Relaxed structures from a DFT study of acetic acid adsorbed on α-cristobalite SiO2(101) with 4.9 Si-CH3 per nm²

They can include metastable forms and reference structures, such as a clean host or a free molecule. Learned potentials proposed many of the starting structures, and made any amorphous part.

A slab (C10H36O58Si32), relaxed in r2SCAN+rVV10 with the first 40 atoms held:
136
Lattice="12.8567 0 0 -2.0524 12.6918 0 0 0 30" pbc="T T F"
H 7.08 2.814 5
H 3.353 5.987 5
H -0.375 9.16 5
H 8.755 12.333 5
H 1.73 0.184 5.474
H 10.859 3.357 5.474
H 7.132 6.53 5.474
H 3.405 9.703 5.474
O 5.86 1.102 6.332
O 2.133 4.275 6.332
O 11.262 7.448 6.332
O 7.535 10.621 6.332
Si 6.589 2.542 6.355
Si 2.862 5.715 6.355
Si -0.866 8.888 6.355
Si 8.264 12.061 6.355
Si 2.254 0.294 6.843
O 9.267 0.518 6.773
Si 11.383 3.467 6.843
O 5.539 3.691 6.773
Si 7.656 6.64 6.843
O 1.812 6.864 6.773
Si 3.929 9.813 6.843
O 10.941 10.037 6.773
O 0 2.816 6.898
O 9.129 5.989 6.898
O 5.402 9.162 6.898
O 1.675 12.335 6.898
Si 5.232 0.017 7.345
O 2.383 1.84 7.29
Si 1.505 3.19 7.345
O 11.512 5.013 7.29
Si 10.634 6.363 7.345
O 7.785 8.186 7.29
Si 6.907 9.536 7.345
O 4.058 11.358 7.29
O 7.806 2.577 7.414
O 4.078 5.75 7.414
O 0.351 8.923 7.414
O 9.48 12.096 7.414
Si 9.103 1.72 7.841
Si 5.376 4.893 7.841
Si 1.648 8.066 7.842
Si 10.777 11.238 7.84
O 10.408 2.672 7.867
O 6.68 5.846 7.865
O 2.953 9.019 7.865
O -0.774 12.191 7.864
O 5.273 0.638 8.838
O 1.553 3.81 8.84
O 10.668 6.982 8.841
O 6.957 10.152 8.839
O 8.898 1.125 9.33
O 5.169 4.293 9.321
O 1.438 7.47 9.323
O 10.562 10.637 9.318
Si 4.74 0.376 10.337
O 0.247 2.12 10.348
Si 1.01 3.542 10.335
Si 10.139 6.725 10.345
Si 6.429 9.895 10.34
O 9.383 5.298 10.373
O 5.654 8.482 10.382
O 1.945 11.638 10.378
O 5.407 11.084 10.737
Si 9.55 1.296 10.793
O 3.711 1.542 10.762
O 7.275 3.772 10.839
Si 5.814 4.458 10.791
O -0.017 4.712 10.755
O 3.552 6.945 10.825
Si 2.089 7.624 10.793
O 9.114 7.891 10.781
O -0.172 10.116 10.805
Si -1.637 10.795 10.783
O 11.004 0.607 10.862
O 9.691 2.841 11.238
O 5.973 6.013 11.209
O 2.243 9.177 11.225
O -1.476 12.352 11.195
Si 12.512 0.989 11.348
Si 1.31 10.504 11.348
O 5.963 0.422 11.4
O 2.215 3.565 11.418
Si 8.762 4.175 11.364
O 11.36 6.752 11.408
Si 5.04 7.337 11.353
O 7.637 9.934 11.411
O 4.833 3.721 11.839
Si -0.182 5.904 11.849
O 1.119 6.875 11.842
O 10.259 10.055 11.841
Si 5.211 12.25 11.843
O 8.568 0.553 11.864
Si 3.544 2.736 11.854
Si 8.953 9.092 11.872
C 12.508 1.558 13.103
C 8.689 4.747 13.115
C 4.962 7.883 13.114
C 1.211 11.065 13.103
H 7.844 5.426 13.243
H 0.379 11.763 13.217
H 11.642 2.195 13.292
H 4.109 8.549 13.255
H 0.547 2.128 13.35
H 9.591 5.28 13.417
H 5.859 8.416 13.432
H 2.118 11.568 13.44
C 5.023 11.591 13.548
H 9.084 0.914 13.552
C 3.395 2.092 13.573
H 11.698 4.518 13.643
C -0.36 5.255 13.563
C 8.775 8.481 13.596
H 4.243 10.83 13.595
H 2.611 1.343 13.674
H 7.974 7.75 13.703
H 12.45 0.694 13.77
H 8.552 3.899 13.789
H 4.825 7.021 13.771
H 1.026 10.214 13.763
H 4.34 1.633 13.871
H 0.572 4.778 13.874
H 9.706 8.009 13.917
H 5.962 11.141 13.878
H 3.185 2.906 14.271
H -0.571 6.067 14.262
H 8.575 9.325 14.261
H 4.765 12.386 14.252
O 9.329 1.275 14.433
O 8.241 11.949 14.637
C 10.053 0.353 15.088
H 11.277 1.649 16.231
C 10.535 0.868 16.41
H 10.985 0.062 16.98
H 9.715 1.323 16.964

A slab (C10H36O58Si32), relaxed in r2SCAN+rVV10 with the first 40 atoms held:
136
Lattice="12.8567 0 0 -2.0524 12.6918 0 0 0 30" pbc="T T F"
H 7.08 2.814 5
H 3.353 5.987 5
H -0.375 9.16 5
H 8.755 12.333 5
H 1.73 0.184 5.474
H 10.859 3.357 5.474
H 7.132 6.53 5.474
H 3.405 9.703 5.474
O 5.86 1.102 6.332
O 2.133 4.275 6.332
O 11.262 7.448 6.332
O 7.535 10.621 6.332
Si 6.589 2.542 6.355
Si 2.862 5.715 6.355
Si -0.866 8.888 6.355
Si 8.264 12.061 6.355
Si 2.254 0.294 6.843
O 9.267 0.518 6.773
Si 11.383 3.467 6.843
O 5.539 3.691 6.773
Si 7.656 6.64 6.843
O 1.812 6.864 6.773
Si 3.929 9.813 6.843
O 10.941 10.037 6.773
O 0 2.816 6.898
O 9.129 5.989 6.898
O 5.402 9.162 6.898
O 1.675 12.335 6.898
Si 5.232 0.017 7.345
O 2.383 1.84 7.29
Si 1.505 3.19 7.345
O 11.512 5.013 7.29
Si 10.634 6.363 7.345
O 7.785 8.186 7.29
Si 6.907 9.536 7.345
O 4.058 11.358 7.29
O 7.806 2.577 7.414
O 4.078 5.75 7.414
O 0.351 8.923 7.414
O 9.48 12.096 7.414
Si 9.103 1.719 7.841
Si 5.376 4.893 7.841
Si 1.649 8.066 7.841
Si 10.777 11.239 7.842
O 10.408 2.672 7.865
O 6.681 5.845 7.866
O 2.953 9.019 7.865
O -0.774 12.192 7.865
O 5.282 0.633 8.839
O 1.545 3.811 8.838
O 10.682 6.983 8.839
O 6.941 10.155 8.841
O 8.887 1.117 9.318
O 5.17 4.298 9.33
O 1.442 7.466 9.321
O 10.568 10.643 9.324
Si 4.755 0.376 10.34
Si 1.014 3.549 10.338
O 9.377 5.292 10.346
Si 10.139 6.715 10.335
Si 6.411 9.898 10.345
O 0.272 2.119 10.379
O 5.655 8.471 10.374
O 1.927 11.654 10.382
O 3.733 1.565 10.737
O 11.011 0.597 10.805
Si 9.545 1.275 10.783
Si 5.823 4.468 10.793
O -0.017 4.714 10.763
O 3.548 6.944 10.839
Si 2.087 7.631 10.791
O 9.111 7.884 10.757
O -0.175 10.118 10.824
Si -1.639 10.797 10.793
O 5.387 11.064 10.78
O 7.277 3.78 10.862
O 9.706 2.832 11.195
O 5.965 6.014 11.238
O 2.246 9.185 11.21
O -1.484 12.349 11.226
Si 12.492 0.984 11.348
Si 8.785 4.162 11.348
O 5.963 0.415 11.411
O 2.237 3.595 11.4
O 11.344 6.738 11.418
Si 5.034 7.348 11.364
O 7.633 9.924 11.408
Si 1.313 10.51 11.353
O 8.585 0.535 11.841
Si 3.537 2.731 11.843
O 1.106 6.893 11.839
Si 8.947 9.076 11.849
O 10.249 10.046 11.842
O 4.841 3.727 11.864
Si -0.183 5.908 11.854
Si 5.226 12.265 11.872
C 12.392 1.546 13.103
C 8.785 4.733 13.102
C 4.962 7.917 13.116
C 1.234 11.055 13.114
H 11.563 2.248 13.215
H 4.115 8.593 13.247
H 9.678 5.31 13.344
H 7.916 5.365 13.294
H 0.383 11.724 13.255
H 0.444 2.045 13.442
H 5.863 8.453 13.418
H 2.132 11.585 13.434
C 3.349 2.071 13.548
H 2.569 1.312 13.595
H 5.364 4.078 13.551
C -0.332 5.266 13.573
H 7.971 7.69 13.644
C 8.769 8.428 13.564
C 5.048 11.651 13.595
H 11.74 4.518 13.675
H 4.248 10.919 13.7
H 12.201 0.696 13.762
H 8.735 3.87 13.77
H 4.829 7.067 13.79
H 1.093 10.193 13.77
H 4.289 1.62 13.877
H 0.613 4.806 13.871
H 9.701 7.953 13.876
H 5.98 11.179 13.915
H 3.093 2.866 14.253
H -0.541 6.08 14.271
H 8.556 9.241 14.262
H 4.847 12.494 14.261
O 5.615 4.431 14.435
O 6.578 2.41 14.613
C 6.339 3.501 15.077
H 7.538 4.806 16.241
C 6.821 3.998 16.405
H 7.299 3.191 16.953
H 5.993 4.415 16.978

A slab (C10H36O58Si32), relaxed in r2SCAN+rVV10 with the first 40 atoms held:
136
Lattice="12.8567 0 0 -2.0524 12.6918 0 0 0 30" pbc="T T F"
H 7.08 2.814 5
H 3.353 5.987 5
H -0.375 9.16 5
H 8.755 12.333 5
H 1.73 0.184 5.474
H 10.859 3.357 5.474
H 7.132 6.53 5.474
H 3.405 9.703 5.474
O 5.86 1.102 6.332
O 2.133 4.275 6.332
O 11.262 7.448 6.332
O 7.535 10.621 6.332
Si 6.589 2.542 6.355
Si 2.862 5.715 6.355
Si -0.866 8.888 6.355
Si 8.264 12.061 6.355
Si 2.254 0.294 6.843
O 9.267 0.518 6.773
Si 11.383 3.467 6.843
O 5.539 3.691 6.773
Si 7.656 6.64 6.843
O 1.812 6.864 6.773
Si 3.929 9.813 6.843
O 10.941 10.037 6.773
O 0 2.816 6.898
O 9.129 5.989 6.898
O 5.402 9.162 6.898
O 1.675 12.335 6.898
Si 5.232 0.017 7.345
O 2.383 1.84 7.29
Si 1.505 3.19 7.345
O 11.512 5.013 7.29
Si 10.634 6.363 7.345
O 7.785 8.186 7.29
Si 6.907 9.536 7.345
O 4.058 11.358 7.29
O 7.806 2.577 7.414
O 4.078 5.75 7.414
O 0.351 8.923 7.414
O 9.48 12.096 7.414
Si 9.104 1.72 7.841
Si 5.376 4.893 7.843
Si 1.649 8.066 7.842
Si 10.778 11.239 7.84
O 10.408 2.672 7.866
O 6.68 5.846 7.865
O 2.953 9.019 7.865
O -0.773 12.191 7.865
O 5.27 0.637 8.838
O 1.556 3.82 8.835
O 10.665 6.97 8.845
O 6.953 10.155 8.84
O 8.905 1.113 9.325
O 5.168 4.294 9.324
O 1.439 7.472 9.325
O 10.561 10.642 9.319
Si 4.755 0.369 10.342
O 0.268 2.107 10.32
Si 1.017 3.538 10.329
Si 6.424 9.873 10.337
O 9.389 5.281 10.397
Si 10.14 6.708 10.35
O 5.687 8.441 10.361
O 1.972 11.625 10.393
Si 9.561 1.269 10.789
O 3.715 1.521 10.777
O 7.276 3.759 10.834
Si 5.815 4.442 10.796
O -0.021 4.693 10.766
O 3.557 6.943 10.819
Si 2.09 7.616 10.795
O 9.115 7.881 10.776
O -0.167 10.115 10.794
Si -1.632 10.794 10.781
O 5.366 11.022 10.756
O 11.028 0.601 10.859
O 9.68 2.811 11.239
O 5.97 5.992 11.232
O 2.238 9.165 11.242
O -1.465 12.347 11.208
Si 12.533 0.994 11.342
Si 5.047 7.324 11.349
O 5.997 0.429 11.384
O 2.223 3.558 11.409
Si 8.76 4.149 11.377
O 11.366 6.747 11.408
O 7.637 9.931 11.409
Si 1.312 10.497 11.353
O 8.626 0.443 11.835
O 4.838 3.698 11.841
O 1.125 6.855 11.84
O 10.26 10.049 11.836
Si 5.215 12.221 11.839
Si 3.544 2.722 11.859
Si -0.181 5.892 11.854
Si 8.956 9.084 11.86
C 12.548 1.607 13.084
C 8.69 4.691 13.137
C 4.965 7.905 13.097
C 1.182 11.065 13.105
H 4.183 8.66 13.198
H 0.322 11.731 13.206
H 7.703 12.479 13.169
H 11.614 2.121 13.321
H 0.51 2.307 13.259
H 7.817 5.327 13.297
H 9.573 5.259 13.433
H 5.902 8.346 13.438
H 2.062 11.61 13.446
C 3.374 2.089 13.58
C -0.365 5.259 13.573
C 8.781 8.458 13.581
C 5.003 11.596 13.556
H 2.579 1.35 13.675
H 11.705 4.51 13.66
H 8.01 7.694 13.672
H 4.102 10.99 13.653
H 12.658 0.773 13.779
H 8.609 3.822 13.794
H 4.717 7.073 13.76
H 1.026 10.213 13.771
H 5.853 10.974 13.843
H 4.311 1.622 13.89
H 0.571 4.803 13.901
H 9.727 8.018 13.908
O 8.207 12.105 13.924
H 3.165 2.908 14.272
H -0.595 6.078 14.259
H 8.54 9.283 14.254
H 4.94 12.428 14.26
O 9.504 1.29 14.901
C 10.119 0.252 14.965
H 9.752 12.061 15.946
C 8.752 12.418 16.19
H 8.19 11.563 16.571
H 10.845 0.499 16.951

A slab (C10H36O58Si32), relaxed in r2SCAN+rVV10 with the first 40 atoms held:
136
Lattice="12.8567 0 0 -2.0524 12.6918 0 0 0 30" pbc="T T F"
H 7.08 2.814 5
H 3.353 5.987 5
H -0.375 9.16 5
H 8.755 12.333 5
H 1.73 0.184 5.474
H 10.859 3.357 5.474
H 7.132 6.53 5.474
H 3.405 9.703 5.474
O 5.86 1.102 6.332
O 2.133 4.275 6.332
O 11.262 7.448 6.332
O 7.535 10.621 6.332
Si 6.589 2.542 6.355
Si 2.862 5.715 6.355
Si -0.866 8.888 6.355
Si 8.264 12.061 6.355
Si 2.254 0.294 6.843
O 9.267 0.518 6.773
Si 11.383 3.467 6.843
O 5.539 3.691 6.773
Si 7.656 6.64 6.843
O 1.812 6.864 6.773
Si 3.929 9.813 6.843
O 10.941 10.037 6.773
O 0 2.816 6.898
O 9.129 5.989 6.898
O 5.402 9.162 6.898
O 1.675 12.335 6.898
Si 5.232 0.017 7.345
O 2.383 1.84 7.29
Si 1.505 3.19 7.345
O 11.512 5.013 7.29
Si 10.634 6.363 7.345
O 7.785 8.186 7.29
Si 6.907 9.536 7.345
O 4.058 11.358 7.29
O 7.806 2.577 7.414
O 4.078 5.75 7.414
O 0.351 8.923 7.414
O 9.48 12.096 7.414
Si 9.104 1.719 7.846
Si 5.374 4.893 7.839
Si 1.648 8.066 7.842
Si 10.777 11.239 7.838
O 10.408 2.673 7.865
O 6.681 5.845 7.865
O 2.954 9.018 7.865
O -0.774 12.191 7.865
O 5.273 0.634 8.84
O 1.558 3.812 8.839
O 10.67 6.98 8.842
O 6.957 10.149 8.841
O 8.909 1.131 9.336
O 5.15 4.291 9.315
O 1.434 7.471 9.324
O 10.56 10.63 9.313
Si 4.748 0.362 10.341
O 0.261 2.108 10.334
Si 1.022 3.532 10.334
Si 10.149 6.702 10.344
Si 6.42 9.881 10.338
O 9.411 5.266 10.367
O 5.668 8.455 10.369
O 1.95 11.622 10.37
O 5.386 11.048 10.748
Si 9.544 1.271 10.815
O 3.711 1.52 10.773
O 7.274 3.763 10.786
Si 5.809 4.442 10.778
O -0.012 4.695 10.763
O 3.552 6.936 10.814
Si 2.088 7.616 10.793
O 9.111 7.858 10.788
O -0.171 10.102 10.8
Si -1.633 10.785 10.774
O 11.013 0.604 10.867
O 5.971 5.994 11.208
O 2.241 9.166 11.236
O -1.473 12.339 11.193
Si 12.523 0.984 11.34
O 9.674 2.819 11.277
Si 8.749 4.154 11.344
Si 5.041 7.32 11.343
Si 1.311 10.496 11.345
O 5.969 0.404 11.403
O 2.226 3.551 11.417
O 11.366 6.739 11.41
O 7.634 9.914 11.412
O 4.845 3.699 11.833
O 1.123 6.861 11.843
O 10.255 10.044 11.831
O 8.584 0.494 11.855
Si 3.553 2.718 11.861
Si -0.176 5.889 11.853
Si 8.954 9.073 11.856
Si 5.216 12.23 11.852
C 12.54 1.556 13.094
C 8.593 4.77 13.076
H 7.938 5.643 13.084
C 4.958 7.87 13.101
C 1.197 11.072 13.095
H 4.146 8.589 13.226
H 0.348 11.752 13.198
H 0.568 2.154 13.318
H 11.665 2.167 13.315
H 5.878 8.348 13.438
H 2.088 11.603 13.429
H 9.551 5.064 13.51
C 5.005 11.553 13.548
C 3.409 2.092 13.585
H 11.718 4.48 13.636
C -0.364 5.244 13.568
C 8.797 8.476 13.592
H 4.146 10.884 13.608
H 2.637 1.332 13.696
H 8.122 3.998 13.692
H 7.965 7.788 13.733
H 12.533 0.701 13.773
H 4.755 7.017 13.753
H 1.031 10.225 13.765
H 5.89 10.977 13.83
H 4.363 1.656 13.891
H 0.574 4.794 13.899
H 9.714 7.961 13.886
H 9.951 0.023 14.142
H 3.185 2.911 14.273
H -0.611 6.052 14.261
H 8.658 9.322 14.27
H 4.876 12.361 14.271
O 7.963 1.851 15.117
C 9.827 0.326 15.186
C 9.151 1.66 15.194
H 9.526 3.496 15.232
O 10.041 2.677 15.282
H 10.805 0.37 15.659
H 7.134 12.287 15.674

A slab (C8H32O56Si32), relaxed in r2SCAN+rVV10 with the first 40 atoms held:
128
Lattice="12.8567 0 0 -2.0524 12.6918 0 0 0 26" pbc="T T F"
H 7.08 2.814 5
H 3.353 5.987 5
H -0.375 9.16 5
H 8.755 12.333 5
H 1.73 0.184 5.474
H 10.859 3.357 5.474
H 7.132 6.53 5.474
H 3.405 9.703 5.474
O 5.86 1.102 6.332
O 2.133 4.275 6.332
O 11.262 7.448 6.332
O 7.535 10.621 6.332
Si 6.589 2.542 6.355
Si 2.862 5.715 6.355
Si -0.866 8.888 6.355
Si 8.264 12.061 6.355
Si 2.254 0.294 6.843
O 9.267 0.518 6.773
Si 11.383 3.467 6.843
O 5.539 3.691 6.773
Si 7.656 6.64 6.843
O 1.812 6.864 6.773
Si 3.929 9.813 6.843
O 10.941 10.037 6.773
O 0 2.816 6.898
O 9.129 5.989 6.898
O 5.402 9.162 6.898
O 1.675 12.335 6.898
Si 5.232 0.017 7.345
O 2.383 1.84 7.29
Si 1.505 3.19 7.345
O 11.512 5.013 7.29
Si 10.634 6.363 7.345
O 7.785 8.186 7.29
Si 6.907 9.536 7.345
O 4.058 11.358 7.29
O 7.806 2.577 7.414
O 4.078 5.75 7.414
O 0.351 8.923 7.414
O 9.48 12.096 7.414
Si 9.103 1.72 7.841
Si 5.375 4.893 7.841
Si 1.648 8.066 7.841
Si 10.778 11.239 7.841
O 10.408 2.672 7.865
O 6.68 5.846 7.865
O 2.954 9.018 7.865
O -0.774 12.191 7.865
O 5.276 0.632 8.842
O 1.549 3.806 8.842
O 10.678 6.979 8.841
O 6.951 10.152 8.842
O 8.891 1.121 9.322
O 5.164 4.294 9.321
O 1.437 7.467 9.321
O 10.566 10.64 9.321
Si 4.744 0.362 10.341
Si 1.017 3.535 10.34
Si 10.146 6.708 10.34
Si 6.419 9.881 10.341
O 0.263 2.109 10.365
O 9.393 5.282 10.365
O 5.666 8.455 10.366
O 1.938 11.628 10.365
O 11.007 0.59 10.82
Si 9.544 1.272 10.79
O 3.712 1.527 10.767
O 7.279 3.763 10.82
Si 5.816 4.445 10.789
O -0.015 4.7 10.766
O 3.552 6.936 10.82
Si 2.089 7.618 10.79
O 9.114 7.873 10.767
O -0.175 10.109 10.82
Si -1.638 10.791 10.789
O 5.387 11.046 10.767
O 9.698 2.824 11.223
O 5.971 5.997 11.223
O 2.244 9.17 11.223
O -1.484 12.343 11.223
Si 12.495 0.979 11.346
Si 8.768 4.152 11.346
Si 5.041 7.325 11.346
Si 1.313 10.498 11.346
O 5.957 0.394 11.414
O 2.23 3.567 11.413
O 11.359 6.74 11.413
O 7.632 9.913 11.413
O 8.574 0.524 11.84
O 4.847 3.697 11.84
O 1.12 6.87 11.84
O 10.249 10.043 11.84
Si 3.549 2.724 11.854
Si -0.178 5.897 11.854
Si 8.951 9.07 11.854
Si 5.224 12.243 11.854
C 12.413 1.548 13.1
C 8.685 4.721 13.1
C 4.958 7.893 13.1
C 1.23 11.067 13.1
H 11.587 2.253 13.217
H 7.859 5.425 13.217
H 4.132 8.598 13.217
H 0.405 11.773 13.216
H 0.469 2.047 13.425
H 9.598 5.22 13.426
H 5.871 8.393 13.426
H 2.144 11.565 13.426
C 3.381 2.088 13.574
C -0.347 5.261 13.573
C 8.783 8.434 13.574
C 5.056 11.606 13.574
H 2.578 1.358 13.672
H 11.707 4.53 13.67
H 7.98 7.703 13.671
H 4.253 10.875 13.67
H 12.228 0.702 13.765
H 8.501 3.874 13.764
H 4.773 7.046 13.765
H 1.044 10.221 13.764
H 4.312 1.604 13.878
H 0.585 4.777 13.877
H 9.714 7.951 13.878
H 5.987 11.124 13.878
H 3.187 2.907 14.27
H -0.541 6.079 14.27
H 8.588 9.252 14.27
H 4.86 12.425 14.27
